Relaxed surfaces of HfInRuIr (P42/mmc)

Miller indices refer to the conventional cell with roughly a = 4.5 Å, c = 6.4 Å. A slab's termination, or an adsorbate's site, needn't be the most stable one. Unless it was free, the lattice is the bulk crystal's, which may come from another functional.

A (100) slab (6 Hf, 6 In, 6 Ir and 6 Ru atoms), relaxed in r2SCAN with the first 8 atoms held:
24
Lattice="4.5319 0 0 0 6.4913 0 0 0 26.3296" pbc="T T F"
Hf 2.266 0 12.032
Ru 0 1.623 12.032
In 2.266 3.246 12.032
Ru 0 4.869 12.032
In 0 0 14.298
Ir 2.266 1.623 14.298
Hf 0 3.246 14.298
Ir 2.266 4.869 14.298
In 2.266 3.246 7.158
Hf 2.266 0 7.567
Ru 0 1.688 7.637
Ru 0 4.803 7.637
Ir 2.266 1.633 9.737
Hf 0 3.246 9.743
Ir 2.266 4.859 9.737
In 0 0 9.782
Hf 2.266 0 16.577
Ru 0 1.624 16.583
In 2.266 3.246 16.577
Ru 0 4.868 16.583
Ir 2.266 1.519 18.707
Hf 0 3.246 18.745
Ir 2.266 4.972 18.707
In 0 0 19.186

A (112) slab (10 Hf, 10 In, 10 Ir and 10 Ru atoms), relaxed in r2SCAN:
40
Lattice="6.409 0 0 0 9.1221 0 0 0 24.1214" pbc="T T F"
In 4.808 3.409 7.184
In 4.806 7.97 7.184
Ir 3.288 1.109 7.636
Ru 6.335 1.133 7.636
Hf 1.572 3.422 7.591
Ru 3.279 5.695 7.636
Ir 6.325 5.67 7.636
Hf 1.632 7.983 7.591
In 1.61 1.174 9.791
Hf 4.812 1.179 9.771
Ru 6.407 3.442 9.762
Ir 3.211 3.459 9.755
In 1.594 5.735 9.791
Hf 4.802 5.74 9.771
Ru 3.206 8.003 9.762
Ir 6.402 8.02 9.755
Ir 0.003 1.213 12.061
Ru 3.202 1.213 12.061
Hf 1.602 3.494 12.061
In 4.807 3.494 12.061
Ru 0.003 5.774 12.061
Ir 3.201 5.774 12.061
Hf 1.602 8.055 12.061
In 4.807 8.055 12.061
In 1.61 1.252 14.331
In 1.594 5.813 14.331
Hf 4.812 1.247 14.351
Ru 3.206 3.545 14.359
Ir 6.402 3.528 14.366
Hf 4.802 5.808 14.351
Ir 3.211 8.089 14.366
Ru 6.407 8.106 14.359
Ir 3.288 1.317 16.485
Ru 6.335 1.293 16.485
Hf 1.632 3.565 16.531
Ru 3.279 5.854 16.485
Ir 6.325 5.878 16.485
Hf 1.572 8.126 16.531
In 4.806 3.578 16.938
In 4.808 8.139 16.938

A (113) slab (24 Hf, 24 In, 24 Ir and 24 Ru atoms), relaxed in r2SCAN:
96
Lattice="6.409 0 0 0 23.1998 0 0 0 25.7595" pbc="T T F"
In 4.791 22.022 7.476
Hf 1.595 22.179 7.705
In 4.814 3.239 8.046
In 1.619 14.939 7.963
Ru 6.346 0.939 8.145
Ru 3.096 12.682 8.14
Ir 3.257 0.967 8.158
Ir 0.131 12.749 8.203
Hf 1.572 3.193 8.523
Hf 4.746 14.719 8.47
In 4.81 7.644 8.911
Ir 3.144 16.926 8.948
Ru 3.301 5.334 9.014
Ir 6.293 5.32 9.008
Ru 0.062 16.935 8.953
In 1.605 19.189 9.027
Hf 1.621 7.555 9.349
Hf 4.827 19.13 9.303
Ir 0.017 21.399 9.718
Ru 3.191 21.409 9.701
Ir 3.245 9.685 9.798
Ru 6.371 9.719 9.792
In 4.803 11.962 10.097
Hf 1.64 11.999 10.162
In 1.601 0.498 10.301
Hf 4.821 0.507 10.26
Ir 3.214 2.734 10.648
Ir 0.018 14.291 10.595
Ru 3.196 14.282 10.601
Ru 6.404 2.731 10.657
Hf 1.598 16.54 11.039
In 1.591 4.966 11.125
Hf 4.792 4.965 11.133
In 4.802 16.543 11.067
Ru 3.203 7.196 11.513
Ir 6.402 7.209 11.499
Ir 3.205 18.834 11.473
Ru 6.405 18.824 11.481
In 1.602 9.438 11.981
Hf 4.815 9.397 11.96
Hf 1.599 21.013 12.003
In 4.803 21.049 12.006
Ir 3.236 11.679 12.409
Ru 6.399 11.67 12.401
Ir 0.001 0.074 12.496
Ru 3.206 0.068 12.483
In 1.606 13.891 12.844
Hf 4.81 13.886 12.819
Hf 1.599 2.324 12.941
In 4.803 2.319 12.916
Ru 3.203 16.142 13.277
Ir 6.408 16.136 13.263
Ru 0.01 4.539 13.359
Ir 3.173 4.53 13.351
Hf 1.595 6.812 13.8
In 4.807 6.771 13.779
In 1.606 18.36 13.753
Hf 4.81 18.396 13.756
Ru 3.206 9.013 14.246
Ir 0.007 9 14.26
Ru 0.004 20.585 14.279
Ir 3.204 20.575 14.286
Hf 1.617 11.245 14.627
In 4.818 11.244 14.635
In 1.607 22.866 14.693
Hf 4.811 22.869 14.72
Ru 0.005 13.479 15.103
Ir 3.195 13.475 15.111
Ru 3.213 1.928 15.159
Ir 6.391 1.918 15.165
Hf 1.588 15.703 15.5
In 4.808 15.711 15.459
Hf 4.769 4.211 15.598
In 1.606 4.247 15.663
Ru 0.038 6.49 15.967
Ir 3.164 6.524 15.962
Ir 6.392 18.011 16.041
Ru 3.218 18 16.058
Hf 4.788 8.654 16.41
Hf 1.582 20.279 16.456
Ru 3.108 10.875 16.745
In 4.804 20.22 16.733
In 1.599 8.565 16.848
Ir 0.116 10.889 16.752
Ir 3.265 22.484 16.812
Ru 6.347 22.474 16.807
Hf 4.837 13.016 17.236
Hf 1.663 1.49 17.29
Ru 3.313 3.527 17.619
Ir 6.278 3.46 17.557
Ir 3.152 15.242 17.602
Ru 0.063 15.27 17.615
In 1.595 12.971 17.714
In 4.79 1.27 17.797
Hf 4.814 17.23 18.054
In 1.618 17.387 18.284

A (001) slab (8 Hf, 8 In, 8 Ir and 8 Ru atoms, net moment 0.3 μB), relaxed in r2SCAN:
32
Lattice="6.409 0 0 0 6.409 0 0 0 27.9827" pbc="T T F"
Ru 0 0 7.786
Ir 3.205 0 7.788
In 4.801 1.764 8.984
In 1.608 4.645 8.984
Hf 1.568 1.49 9.166
Hf 4.841 4.919 9.166
Ru 0 0 10.742
Ir 3.205 0 10.745
Ir 0 3.205 10.719
Ru 3.205 3.205 10.716
In 1.604 1.624 12.38
Hf 4.809 1.602 12.351
Hf 1.6 4.807 12.351
In 4.805 4.785 12.38
Ru 0 0 13.977
Ir 3.205 0 13.973
Ir 0 3.205 14.01
Ru 3.205 3.205 14.006
Hf 1.605 1.603 15.631
In 4.808 1.58 15.602
In 1.601 4.829 15.602
Hf 4.804 4.806 15.631
Ir 0 3.205 17.238
Ru 3.205 3.205 17.241
Ru 0 0 17.267
Ir 3.205 0 17.263
Hf 4.773 1.714 18.816
Hf 1.636 4.695 18.816
In 1.596 1.44 18.999
In 4.813 4.969 18.999
Ir 0 3.205 20.195
Ru 3.205 3.205 20.196
